Relaxed structures: Fm-3m YH2(111) on R-3m Bi2GeTe4(0001)

4 cells of YH2(111) on 3 of Bi2GeTe4(0001), with [1-10] along [10-10]; the film is strained by +2.2% and +2.2% in the plane and −0.6% along its normal. The learned potential PET-MAD placed the film on the substrate, for up to three pairs of terminations. DFT then relaxed up to 6 Å on each side of the interface, with the rest of the substrate held and the rest of the film rigid, and the same atoms of each slab alone.

The interface (12 Bi, 6 Ge, 32 H, 24 Te and 16 Y atoms), relaxed in r2SCAN+rVV10:
90
Lattice="0 7.5043 0 -6.4989 -3.7521 0 0 0 51.2" pbc="T T F"
Te -4.33 -2.5 6.775
Te -6.496 1.252 6.775
Te -2.163 1.252 6.775
Bi -4.327 0.001 8.518
Bi -6.493 3.754 8.518
Bi -2.161 3.754 8.518
Te -6.497 -1.249 10.626
Te -2.164 -1.249 10.626
Te -4.331 2.503 10.626
Ge -4.333 -2.501 12.262
Ge -2.166 1.251 12.262
Ge 0 5.003 12.262
Te -4.333 0 13.91
Te 0 0 13.91
Te -2.166 3.752 13.91
Bi -2.166 -1.251 16.002
Bi -4.333 2.501 16.002
Bi 0 2.501 16.002
Te -4.333 -2.501 17.748
Te -2.166 1.251 17.748
Te 0 5.003 17.748
Te -4.333 0 20.869
Te 0 0 20.869
Te -2.166 3.752 20.869
Bi -2.166 -1.251 22.615
Bi -4.333 2.501 22.615
Bi 0 2.501 22.615
Te -4.333 -2.501 24.708
Te -2.166 1.251 24.708
Te 0 5.003 24.708
Ge -4.333 0 26.355
Ge 0 0 26.355
Ge -2.166 3.752 26.355
Te -2.22 -1.227 27.851
Te -4.291 2.572 27.964
Te -0.041 2.499 28.068
Bi -1.804 0.978 29.906
Bi -4.193 4.707 30.218
Bi -6.247 2.424 30.397
Te -1.972 3.614 31.849
Te -4.264 -0.131 32.585
Te -0.003 7.433 33.087
H -3.206 1.813 34.722
H -0.018 3.653 34.699
H -3.198 5.491 34.763
Y -5.324 -1.874 34.931
Y -5.339 1.682 34.941
Y -2.144 3.653 34.903
Y -2.26 -0.097 34.959
H -1.056 1.789 35.675
H -4.291 3.653 35.678
H -1.058 5.509 35.686
H -4.314 -0.097 35.801
H -6.464 3.64 36.621
H -5.335 -1.899 37.193
H -2.219 -0.099 37.21
H -5.336 1.707 37.197
H -2.133 3.658 37.199
Y -1.014 1.726 37.92
Y -4.359 3.652 37.919
Y -1.013 5.587 37.921
Y -4.3 -0.092 37.997
H -6.488 -0.097 38.636
H -3.199 1.803 38.64
H -3.201 5.512 38.638
H -6.461 3.658 38.767
H -4.295 -0.093 40.183
H -1.045 1.783 40.183
H -4.295 3.659 40.183
H -1.045 5.535 40.183
Y -6.461 -0.095 40.908
Y -3.211 1.781 40.908
Y -6.461 3.657 40.908
Y -3.211 5.533 40.908
H -5.376 -1.967 41.651
H -2.127 -0.091 41.651
H -5.376 1.785 41.651
H -2.127 3.661 41.651
H -6.46 -0.087 43.209
H -3.211 1.789 43.209
H -6.46 3.665 43.209
H -3.211 5.541 43.209
Y -5.373 -1.966 43.84
Y -2.123 -0.09 43.84
Y -5.373 1.787 43.84
Y -2.123 3.663 43.84
H -4.283 -0.082 44.743
H -1.034 1.794 44.743
H -4.283 3.67 44.743
H -1.034 5.546 44.743

The strained slab of Fm-3m YH2(111) alone (32 H and 16 Y atoms), relaxed in r2SCAN+rVV10:
48
Lattice="0 7.5043 0 -6.4989 -3.7521 0 0 0 24" pbc="T T F"
H -6.473 0.011 6.725
H -3.224 1.887 6.725
H -6.473 3.763 6.725
H -3.224 5.639 6.725
Y -5.39 -1.865 7.643
Y -2.141 0.011 7.643
Y -5.39 1.887 7.643
Y -2.141 3.763 7.643
H -4.307 0.011 8.225
H -1.058 1.887 8.225
H -4.307 3.763 8.225
H -1.058 5.639 8.225
H -5.39 -1.864 9.803
H -2.14 0.012 9.803
H -5.39 1.888 9.803
H -2.14 3.764 9.803
Y -4.306 0.013 10.51
Y -1.057 1.889 10.51
Y -4.306 3.765 10.51
Y -1.057 5.641 10.51
H -6.474 0.01 11.263
H -3.225 1.886 11.263
H -6.474 3.762 11.263
H -3.225 5.638 11.263
H -4.307 0.014 12.76
H -1.057 1.89 12.76
H -4.307 3.766 12.76
H -1.057 5.642 12.76
Y -6.472 0.012 13.486
Y -3.223 1.888 13.486
Y -6.472 3.764 13.486
Y -3.223 5.64 13.486
H -5.388 -1.86 14.228
H -2.139 0.016 14.228
H -5.388 1.892 14.228
H -2.139 3.769 14.228
H -6.472 -3.732 15.787
H -3.223 -1.856 15.787
H -6.472 0.02 15.787
H -3.223 1.896 15.787
Y -5.385 -1.858 16.417
Y -2.135 0.017 16.417
Y -5.385 1.894 16.417
Y -2.135 3.77 16.417
H -4.295 0.025 17.32
H -1.046 1.901 17.32
H -4.295 3.777 17.32
H -1.046 5.653 17.32
